Relaxed structures from a DFT study of these cases:
- Sn in place of one Si atom in the top plane of the Si-terminated TaSi2(10-12) surface
- Sn in place of one Si atom 0.4 Å below the Si-terminated TaSi2(10-12) surface
- Sn in place of one Si atom 1.9 Å below the Si-terminated TaSi2(10-12) surface
- Sn in place of one Si atom 4.2 Å below the Si-terminated TaSi2(10-12) surface

They can include metastable forms, forms that only their symmetry keeps from distorting, and reference structures, such as a clean host or a free molecule. Many lattices were held, and may come from another functional. Learned potentials proposed many of the starting structures, and made any amorphous part.

A slab (51 Si, 1 Sn and 24 Ta atoms), relaxed in rev-vdW-DF2 with the first 24 atoms held:
76
Lattice="9.6002 0 0 0 10.607 0 0 0 23.9" pbc="T T F"
Si 1.147 6.573 5.538
Si 5.947 6.573 5.538
Si 3.547 10.157 5.5
Si 8.347 10.157 5.5
Si 2.4 2.47 5.988
Si 7.2 2.47 5.988
Si 3.654 5.536 6.361
Si 8.454 5.536 6.361
Ta 1.2 9.047 6.38
Ta 6 9.047 6.38
Ta 0 1.433 6.81
Ta 4.8 1.433 6.81
Ta 1.2 4.425 7.24
Ta 6 4.425 7.24
Si 3.654 7.937 7.259
Si 8.454 7.937 7.259
Si 2.4 0.395 7.632
Si 7.2 0.395 7.632
Si 3.547 3.315 8.12
Si 8.347 3.315 8.12
Si 1.147 6.899 8.082
Si 5.947 6.899 8.082
Si 0 9.819 8.569
Si 4.8 9.819 8.569
Si 1.25 2.265 8.936
Si 6.051 2.265 8.932
Ta 3.586 5.785 8.979
Ta 8.389 5.785 8.976
Ta 2.388 8.768 9.41
Ta 7.188 8.769 9.409
Ta 3.595 1.163 9.825
Ta 8.394 1.163 9.83
Si 1.242 4.67 9.832
Si 6.043 4.669 9.828
Si 4.787 7.748 10.214
Si 9.589 7.751 10.217
Si 1.133 0.055 10.721
Si 5.934 0.054 10.718
Si 3.545 3.653 10.704
Si 8.351 3.652 10.698
Si 2.379 6.562 11.161
Si 7.182 6.569 11.152
Si 3.645 9.638 11.547
Si 8.445 9.642 11.547
Ta 1.209 2.542 11.565
Ta 6.007 2.538 11.551
Ta 0.002 5.559 11.987
Ta 4.801 5.568 11.973
Si 3.672 1.433 12.419
Si 8.469 1.444 12.435
Ta 1.173 8.513 12.413
Ta 5.974 8.519 12.402
Si 2.385 4.509 12.83
Si 7.174 4.512 12.786
Si 3.525 7.42 13.273
Si 8.323 7.42 13.267
Si 1.155 0.344 13.355
Si 5.961 0.355 13.351
Si 4.795 3.277 13.799
Si 9.594 3.298 13.814
Ta 3.564 9.883 14.12
Ta 8.357 9.879 14.117
Si 1.188 6.414 14.314
Si 5.991 6.434 14.299
Ta 2.412 2.262 14.477
Ta 7.191 2.303 14.486
Ta 3.645 5.273 14.925
Ta 8.36 5.273 14.918
Si 5.995 8.91 15.043
Si 1.191 8.893 15.052
Si 0.052 1.271 15.334
Si 4.859 1.275 15.344
Si 5.972 4.345 15.713
Si 3.874 7.7 15.673
Si 8.644 7.701 15.666
Sn 1.159 4.298 16.179

A slab (51 Si, 1 Sn and 24 Ta atoms), relaxed in rev-vdW-DF2 with the first 24 atoms held:
76
Lattice="9.6002 0 0 0 10.607 0 0 0 23.9" pbc="T T F"
Si 1.147 6.573 5.538
Si 5.947 6.573 5.538
Si 3.547 10.157 5.5
Si 8.347 10.157 5.5
Si 2.4 2.47 5.988
Si 7.2 2.47 5.988
Si 3.654 5.536 6.361
Si 8.454 5.536 6.361
Ta 1.2 9.047 6.38
Ta 6 9.047 6.38
Ta 0 1.433 6.81
Ta 4.8 1.433 6.81
Ta 1.2 4.425 7.24
Ta 6 4.425 7.24
Si 3.654 7.937 7.259
Si 8.454 7.937 7.259
Si 2.4 0.395 7.632
Si 7.2 0.395 7.632
Si 3.547 3.315 8.12
Si 8.347 3.315 8.12
Si 1.147 6.899 8.082
Si 5.947 6.899 8.082
Si 0 9.819 8.569
Si 4.8 9.819 8.569
Si 1.248 2.262 8.936
Si 6.052 2.263 8.931
Ta 3.587 5.786 8.977
Ta 8.39 5.785 8.977
Ta 2.387 8.77 9.408
Ta 7.186 8.77 9.407
Ta 3.593 1.161 9.825
Ta 8.396 1.161 9.838
Si 1.243 4.667 9.827
Si 6.043 4.668 9.827
Si 9.588 7.749 10.216
Si 4.786 7.752 10.213
Si 1.135 0.052 10.731
Si 5.932 0.053 10.72
Si 8.351 3.645 10.699
Si 3.549 3.651 10.694
Si 2.376 6.575 11.15
Si 7.181 6.568 11.151
Si 8.443 9.63 11.543
Ta 1.207 2.538 11.561
Ta 6.006 2.537 11.551
Si 3.639 9.638 11.552
Ta 0 5.561 11.967
Ta 4.799 5.57 11.965
Si 3.66 1.432 12.421
Ta 1.17 8.519 12.41
Ta 5.973 8.516 12.407
Si 8.466 1.414 12.463
Si 2.375 4.527 12.784
Si 7.176 4.518 12.784
Si 5.955 0.354 13.348
Si 3.517 7.416 13.275
Si 8.316 7.396 13.275
Si 1.131 0.371 13.399
Si 4.79 3.291 13.789
Si 9.593 3.266 13.807
Ta 8.33 9.839 14.105
Ta 3.555 9.876 14.126
Si 1.175 6.431 14.298
Si 5.975 6.428 14.3
Ta 2.429 2.332 14.472
Ta 7.154 2.326 14.478
Ta 8.391 5.241 14.926
Ta 3.59 5.264 14.918
Si 1.167 8.934 15.051
Si 5.981 8.903 15.051
Si 4.848 1.28 15.339
Si 1.177 4.359 15.702
Si 5.955 4.359 15.708
Si 3.861 7.69 15.677
Si 8.668 7.665 15.674
Sn 0.075 1.244 15.851

A slab (51 Si, 1 Sn and 24 Ta atoms), relaxed in rev-vdW-DF2 with the first 24 atoms held:
76
Lattice="9.6002 0 0 0 10.607 0 0 0 23.9" pbc="T T F"
Si 1.147 6.573 5.538
Si 5.947 6.573 5.538
Si 3.547 10.157 5.5
Si 8.347 10.157 5.5
Si 2.4 2.47 5.988
Si 7.2 2.47 5.988
Si 3.654 5.536 6.361
Si 8.454 5.536 6.361
Ta 1.2 9.047 6.38
Ta 6 9.047 6.38
Ta 0 1.433 6.81
Ta 4.8 1.433 6.81
Ta 1.2 4.425 7.24
Ta 6 4.425 7.24
Si 3.654 7.937 7.259
Si 8.454 7.937 7.259
Si 2.4 0.395 7.632
Si 7.2 0.395 7.632
Si 3.547 3.315 8.12
Si 8.347 3.315 8.12
Si 1.147 6.899 8.082
Si 5.947 6.899 8.082
Si 0 9.819 8.569
Si 4.8 9.819 8.569
Si 1.253 2.267 8.92
Si 6.052 2.266 8.936
Ta 3.592 5.786 8.978
Ta 8.39 5.785 8.981
Ta 2.388 8.767 9.409
Ta 7.187 8.772 9.408
Ta 3.589 1.162 9.832
Ta 8.394 1.16 9.829
Si 1.243 4.672 9.829
Si 6.05 4.673 9.835
Si 4.789 7.75 10.213
Si 9.593 7.748 10.216
Si 1.126 0.043 10.71
Si 5.927 0.052 10.721
Si 3.558 3.654 10.696
Si 8.356 3.651 10.719
Si 2.378 6.574 11.154
Si 7.184 6.573 11.16
Ta 1.232 2.517 11.515
Si 3.641 9.636 11.549
Ta 6.007 2.544 11.568
Si 8.439 9.616 11.554
Ta 4.802 5.577 11.97
Ta 9.599 5.596 11.965
Si 3.665 1.438 12.437
Si 8.403 1.375 12.416
Ta 1.171 8.519 12.422
Ta 5.964 8.513 12.409
Si 2.406 4.52 12.781
Si 7.153 4.545 12.837
Si 1.171 0.38 13.301
Si 3.506 7.415 13.281
Si 8.305 7.418 13.317
Si 5.926 0.335 13.353
Si 4.791 3.279 13.816
Sn 0.002 3.279 13.908
Ta 3.554 9.871 14.126
Ta 8.359 9.894 14.132
Si 1.158 6.43 14.305
Si 5.963 6.454 14.326
Ta 7.104 2.255 14.506
Ta 2.473 2.261 14.557
Ta 3.591 5.262 14.937
Ta 8.341 5.362 15.024
Si 5.985 8.921 15.052
Si 1.186 8.962 15.069
Si 4.851 1.26 15.378
Si 0.285 0.96 15.49
Si 5.952 4.358 15.722
Si 3.861 7.695 15.677
Si 8.715 7.753 15.725
Si 1.244 4.528 15.906

A slab (51 Si, 1 Sn and 24 Ta atoms), relaxed in rev-vdW-DF2 with the first 24 atoms held:
76
Lattice="9.6002 0 0 0 10.607 0 0 0 23.9" pbc="T T F"
Si 1.147 6.573 5.538
Si 5.947 6.573 5.538
Si 3.547 10.157 5.5
Si 8.347 10.157 5.5
Si 2.4 2.47 5.988
Si 7.2 2.47 5.988
Si 3.654 5.536 6.361
Si 8.454 5.536 6.361
Ta 1.2 9.047 6.38
Ta 6 9.047 6.38
Ta 0 1.433 6.81
Ta 4.8 1.433 6.81
Ta 1.2 4.425 7.24
Ta 6 4.425 7.24
Si 3.654 7.937 7.259
Si 8.454 7.937 7.259
Si 2.4 0.395 7.632
Si 7.2 0.395 7.632
Si 3.547 3.315 8.12
Si 8.347 3.315 8.12
Si 1.147 6.899 8.082
Si 5.947 6.899 8.082
Si 0 9.819 8.569
Si 4.8 9.819 8.569
Si 1.246 2.268 8.942
Si 6.048 2.266 8.927
Ta 3.601 5.783 8.975
Ta 8.39 5.783 8.978
Ta 2.391 8.773 9.416
Ta 7.188 8.774 9.408
Ta 3.593 1.169 9.83
Ta 8.39 1.155 9.827
Si 1.255 4.678 9.818
Si 6.042 4.668 9.831
Si 4.787 7.748 10.219
Si 9.59 7.752 10.223
Si 1.131 0.066 10.687
Si 5.934 0.053 10.719
Si 8.388 3.628 10.706
Si 3.535 3.661 10.705
Si 2.393 6.574 11.16
Si 7.175 6.562 11.154
Ta 5.993 2.541 11.543
Ta 1.214 2.527 11.554
Si 3.661 9.653 11.555
Si 8.443 9.665 11.55
Ta 0.001 5.591 11.921
Ta 4.799 5.553 11.992
Si 3.662 1.451 12.442
Si 8.46 1.481 12.439
Ta 1.193 8.539 12.422
Ta 5.989 8.514 12.402
Si 7.282 4.431 12.774
Si 2.299 4.499 12.834
Si 1.18 0.416 13.224
Si 3.538 7.437 13.283
Si 8.34 7.39 13.262
Si 5.989 0.357 13.366
Si 4.804 3.283 13.802
Ta 8.353 9.834 14.104
Ta 3.56 9.892 14.137
Si 1.177 6.413 14.202
Si 6.069 6.429 14.264
Ta 7.215 2.33 14.531
Ta 2.328 2.354 14.502
Ta 8.465 5.149 14.894
Ta 3.666 5.299 14.905
Si 1.17 8.944 15.102
Si 6.031 8.881 15.059
Si 4.818 1.317 15.324
Si 0.239 0.867 15.359
Si 5.992 4.423 15.701
Si 8.784 7.593 15.676
Si 3.927 7.729 15.69
Si 1.385 4.568 15.776
Sn 9.226 2.949 16.868

A slab (51 Si, 1 Sn and 24 Ta atoms), relaxed in rev-vdW-DF2 with the first 24 atoms held:
76
Lattice="9.6002 0 0 0 10.607 0 0 0 23.9" pbc="T T F"
Si 1.147 6.573 5.538
Si 5.947 6.573 5.538
Si 3.547 10.157 5.5
Si 8.347 10.157 5.5
Si 2.4 2.47 5.988
Si 7.2 2.47 5.988
Si 3.654 5.536 6.361
Si 8.454 5.536 6.361
Ta 1.2 9.047 6.38
Ta 6 9.047 6.38
Ta 0 1.433 6.81
Ta 4.8 1.433 6.81
Ta 1.2 4.425 7.24
Ta 6 4.425 7.24
Si 3.654 7.937 7.259
Si 8.454 7.937 7.259
Si 2.4 0.395 7.632
Si 7.2 0.395 7.632
Si 3.547 3.315 8.12
Si 8.347 3.315 8.12
Si 1.147 6.899 8.082
Si 5.947 6.899 8.082
Si 0 9.819 8.569
Si 4.8 9.819 8.569
Si 1.257 2.273 8.936
Si 6.055 2.272 8.936
Ta 3.589 5.783 8.979
Ta 8.385 5.787 8.98
Ta 7.161 8.752 9.35
Ta 2.394 8.767 9.413
Ta 3.598 1.168 9.834
Ta 8.402 1.21 9.815
Si 1.245 4.672 9.839
Si 6.044 4.675 9.838
Si 0.048 7.692 10.201
Si 4.795 7.745 10.222
Si 1.204 0.086 10.711
Si 5.895 0.052 10.712
Si 3.555 3.652 10.707
Si 8.35 3.679 10.707
Si 2.399 6.552 11.166
Si 7.184 6.58 11.175
Ta 1.212 2.55 11.575
Ta 6.01 2.54 11.564
Si 3.644 9.634 11.56
Sn 8.409 9.632 11.624
Ta 0.007 5.577 12
Ta 4.812 5.558 11.991
Ta 1.24 8.49 12.445
Si 3.672 1.434 12.452
Si 8.468 1.567 12.457
Ta 5.907 8.484 12.469
Si 2.385 4.519 12.808
Si 7.185 4.523 12.82
Si 3.52 7.388 13.315
Si 1.167 0.348 13.394
Si 5.979 0.345 13.392
Si 8.303 7.389 13.381
Si 4.806 3.275 13.817
Si 0.014 3.294 13.851
Ta 3.567 9.863 14.133
Si 1.183 6.425 14.343
Si 5.98 6.42 14.348
Ta 8.371 9.883 14.334
Ta 2.402 2.314 14.513
Ta 7.191 2.314 14.532
Ta 3.6 5.241 14.948
Ta 8.402 5.244 14.972
Si 1.223 8.889 15.088
Si 5.968 8.917 15.116
Si 0.079 1.286 15.395
Si 4.852 1.264 15.362
Si 5.964 4.343 15.743
Si 3.877 7.678 15.715
Si 1.188 4.356 15.753
Si 8.678 7.658 15.774
